Relaxed structures: amorphous C79Si12O9 at 2.678 g/cm³

A learned potential made each cell by melting and quenching, and DFT then relaxed it at 0 K.

A cell of the glass, at a fixed density (79 C, 9 O and 12 Si atoms), relaxed in r2SCAN+rVV10:
100
Lattice="9.6068 0 0 0 9.6068 0 0 0 9.6068" pbc="T T T"
Si 8.43 3.741 0.235
Si 3.598 2.768 0.524
C 6.06 0.419 0.584
C 7.385 9.384 0.55
O 2.008 3.021 0.693
C 9.508 7.398 0.676
C 1.713 0.201 0.849
O 9.17 2.354 0.774
O 4.498 4.066 0.767
C 1.012 6.499 0.798
O 6.448 5.905 0.92
C 3.272 9.56 1.086
Si 1.041 1.88 1.37
O 8.468 4.808 1.446
C 4.08 7.039 1.525
C 5.468 1.037 1.64
C 3.964 1.259 1.641
C 8.14 9.398 1.686
C 3.295 8.171 1.826
C 9.304 8.378 1.833
C 1.126 8.828 1.811
Si 7.007 5.16 2.327
C 1.556 6.41 2.319
C 2.017 7.904 2.326
C 4.035 5.891 2.51
C 2.717 5.435 2.75
C 7.643 0.588 2.937
C 6.22 1.325 2.907
C 5.175 5.119 2.932
C 9.066 7.413 2.949
C 3.378 1.73 3.092
C 6.229 2.85 3.149
C 0.299 6.318 3.143
C 1.796 1.834 3.238
C 3.747 3.211 3.247
C 7.381 3.541 3.227
C 5.02 3.721 3.195
C 2.619 4.089 3.204
C 8.7 1.519 3.506
C 8.647 2.912 3.527
C 1.459 3.301 3.479
C 7.883 7.609 3.644
C 0.188 3.801 3.737
C 5.417 0.576 3.921
C 9.475 5.238 3.948
C 4.046 0.672 4.002
C 7.557 9.048 4.027
C 9.533 0.686 4.304
C 1.356 0.901 4.421
C 7.492 6.637 4.536
C 6.154 9.133 4.491
C 3.382 9.154 4.578
C 2.003 9.171 4.72
C 8.335 5.52 4.785
C 8.855 9.232 4.838
C 5.573 8.062 5.074
C 4.139 8.037 5.193
C 1.35 8.116 5.438
C 3.468 6.781 5.556
C 6.465 6.999 5.601
C 9.523 8.241 5.691
C 4.28 5.587 5.819
C 2.094 6.903 5.835
C 7.987 4.728 5.894
C 5.7 5.703 5.883
C 2.381 3.724 6.032
C 3.75 4.238 5.964
Si 1.829 1.875 6.102
C 6.578 4.617 6.127
C 4.678 3.222 6.193
C 6.043 3.338 6.39
C 1.325 4.509 6.47
C 1.474 5.894 6.704
C 8.811 7.526 6.67
C 7.355 7.589 6.762
C 6.803 2.095 6.851
C 8.236 2.118 6.935
Si 9.17 3.793 6.937
Si 4 8.824 7.043
C 2.862 0.699 7.104
C 5.902 1.087 7.189
Si 9.601 1.107 7.342
Si 4.25 1.845 7.254
C 5.754 9.295 7.749
C 6.943 8.405 7.83
C 9.443 7.144 7.923
C 1.003 6.414 7.997
O 9.184 4.234 8.517
Si 1.738 9.434 8.46
O 3.932 2.626 8.599
O 4.781 5.739 8.566
C 3.224 8.2 8.572
C 7.741 8.56 9.002
C 8.866 7.682 9.099
C 5.215 9.547 9.133
O 6.836 3.667 9.332
C 1.689 6.105 9.251
Si 3.564 6.57 9.355
C 3.954 9.182 9.42
Si 5.69 4.824 9.581

A cell of the glass, at a fixed density (79 C, 9 O and 12 Si atoms), relaxed in r2SCAN+rVV10:
100
Lattice="9.6068 0 0 0 9.6068 0 0 0 9.6068" pbc="T T T"
C 7.276 3.919 0.037
C 8.278 2.799 0.083
C 3.606 3.248 0.095
C 5.142 9.267 0.238
Si 0.142 0.045 0.424
C 6.594 0.337 0.396
C 1.402 2.478 0.442
C 2.771 2.214 0.493
C 7.921 9.104 0.467
C 4.967 3.335 0.635
C 1.07 5.912 0.606
C 1.457 7.195 0.619
C 3.131 0.993 1.284
Si 9.038 5.375 1.346
C 4.367 0.096 1.444
C 0.474 1.681 1.376
C 0.831 8.253 1.42
C 8.707 2.452 1.536
C 6.579 0.993 1.722
Si 2.704 8.783 1.723
C 4.873 3.759 1.886
Si 8.698 8.163 1.995
C 7.939 6.542 2.152
C 5.358 0.702 2.342
C 7.494 1.849 2.264
C 8.915 3.787 2.381
C 2.665 1.234 2.653
C 1.324 1.68 2.679
C 4.316 4.296 2.952
C 3.217 5.172 3.032
C 6.986 6.605 3.027
O 2.958 7.838 3.058
C 7.075 2.652 3.39
C 0.353 3.703 3.413
C 7.776 3.841 3.428
O 8.669 8.867 3.414
C 4.997 1.28 3.513
C 3.605 1.363 3.71
C 1.06 2.565 3.738
C 2.145 5.198 3.666
C 0.93 4.84 4.132
C 6.285 6.594 4.126
C 5.909 2.236 4.278
Si 4.461 3.475 4.556
Si 2.717 8.132 4.623
O 1.625 9.364 4.609
Si 7.485 5.23 4.682
Si 0.022 9.07 4.701
C 3.239 2.018 4.934
C 1.885 2.488 4.941
O 8.844 0.822 5.11
O 4.204 8.51 5.165
Si 5.595 7.711 5.382
C 0.385 4.752 5.491
O 1.98 7.075 5.637
C 6.327 1.862 5.74
C 8.929 5.717 5.83
O 4.217 4.398 5.887
O 6.815 8.685 5.872
Si 7.573 0.506 6.075
Si 0.37 7.282 6.114
C 1.305 2.643 6.189
C 3.821 1.566 6.26
C 6.931 4.396 6.326
C 7.099 2.955 6.373
C 0.482 3.725 6.407
C 5.157 1.541 6.626
O 5.231 6.71 6.588
Si 5.31 5.119 6.83
C 1.516 1.485 7.041
C 8.189 5.015 7.014
C 2.849 1.03 7.126
C 8.166 2.574 7.254
C 8.653 1.163 7.505
C 9.043 3.767 7.456
C 0.478 0.771 7.607
C 5.489 1.05 7.949
C 0.157 7.781 7.852
C 3.254 0.103 8.127
C 7.928 5.888 8.228
C 0.829 9.1 8.33
C 8.573 7.281 8.388
C 4.571 0.192 8.569
C 7.83 1.841 8.598
C 6.521 6.126 8.644
C 5.428 5.178 8.727
C 2.278 8.867 8.678
C 6.575 1.22 8.799
C 9.256 3.786 8.996
C 4.114 5.658 9.221
C 6.416 7.336 9.219
C 7.691 7.972 9.211
C 3.151 4.617 9.419
C 8.29 4.923 9.357
C 3.969 7.051 9.427
C 0.985 3.682 9.525
C 5.967 3.982 9.457
C 1.781 4.83 9.585
C 2.664 7.776 9.588
C 5.148 7.809 9.573

A cell of the glass, at a fixed density (79 C, 9 O and 12 Si atoms), relaxed in r2SCAN+rVV10:
100
Lattice="9.6068 0 0 0 9.6068 0 0 0 9.6068" pbc="T T T"
C 3.69 7.891 0.186
C 9.58 8.674 0.238
C 1.238 8.317 0.716
C 2.574 1.856 0.819
C 0.102 2.85 0.828
C 7.149 9.289 0.839
C 8.659 9.579 0.942
C 4.829 0.664 1.026
C 6.144 5.344 1.02
C 6.347 0.985 1.113
C 6.292 3.927 1.085
C 1.565 2.742 1.252
C 3.902 1.845 1.427
C 3.918 7.855 1.738
C 4.808 9.026 2.033
C 8.853 2.945 2.086
C 4.336 2.997 2.065
C 1.52 8.618 2.062
C 9.103 0.494 2.224
C 1.932 3.74 2.164
Si 6.539 8.114 2.235
C 5.912 3.124 2.302
C 3.347 4.071 2.304
C 3.474 5.491 2.337
C 6.045 6.132 2.272
C 6.589 1.668 2.448
C 4.565 6.486 2.506
C 2.368 6.331 2.585
C 2.636 7.804 2.643
C 0.753 0.036 2.741
C 9.091 4.191 2.737
C 0.878 4.577 2.685
C 8.265 1.727 2.754
C 1.224 5.849 3.136
C 4.802 0.036 3.348
C 8.212 5.132 3.325
C 6.667 5.247 3.442
C 5.729 1.039 3.561
C 6.155 3.84 3.555
C 1.289 0.786 3.888
C 4.374 7.027 3.903
C 8.75 6.183 4.066
C 0.46 6.569 4.077
C 3.197 7.949 4.123
C 2.616 0.81 4.321
C 3.751 9.331 4.357
Si 9.121 1.454 4.473
Si 7.195 8.625 4.509
C 6.069 3.103 4.713
C 6.485 6.019 4.742
C 5.378 7.032 4.75
C 5.689 1.741 4.758
C 7.793 6.811 4.924
O 8.263 0.161 5.057
C 0.994 7.275 5.228
C 2.311 7.671 5.395
O 9.058 2.66 5.612
C 5.633 8.119 5.703
Si 3.241 1.758 5.764
C 4.598 9.268 5.846
C 6.204 5.151 5.92
C 5.081 1.113 6
O 3.305 3.399 5.965
C 6.163 3.748 5.96
O 1.02 4.753 6.021
C 8.333 7.151 6.22
C 0.077 7.41 6.341
O 1.937 1.155 6.569
Si 9.558 3.713 6.705
C 2.742 8.046 6.789
Si 2.34 4.293 6.862
C 5.922 5.863 7.024
C 5.986 7.358 7.024
C 6.083 3.025 7.141
C 3.8 8.903 7.084
C 5.888 1.546 7.222
C 7.431 7.587 7.199
C 0.493 7.765 7.641
O 1.32 3.195 7.713
O 8.72 4.316 7.918
C 1.855 7.809 7.93
O 9.337 1.323 8.03
Si 1.355 1.502 8
O 2.927 5.257 7.982
C 6.124 3.803 8.305
C 5.942 5.195 8.255
C 7.801 8.321 8.266
C 6.374 0.908 8.359
C 9.157 8.226 8.61
Si 5.341 7.62 8.813
Si 3.87 0.04 8.996
C 6.697 9.028 8.99
C 2.431 1.049 9.274
Si 2.049 5.687 9.398
C 5.966 5.975 9.413
C 2.231 7.635 9.365
Si 8.714 1.613 9.526
C 6.814 1.803 9.499
C 6.379 3.2 9.514
Si 9.279 4.702 9.541
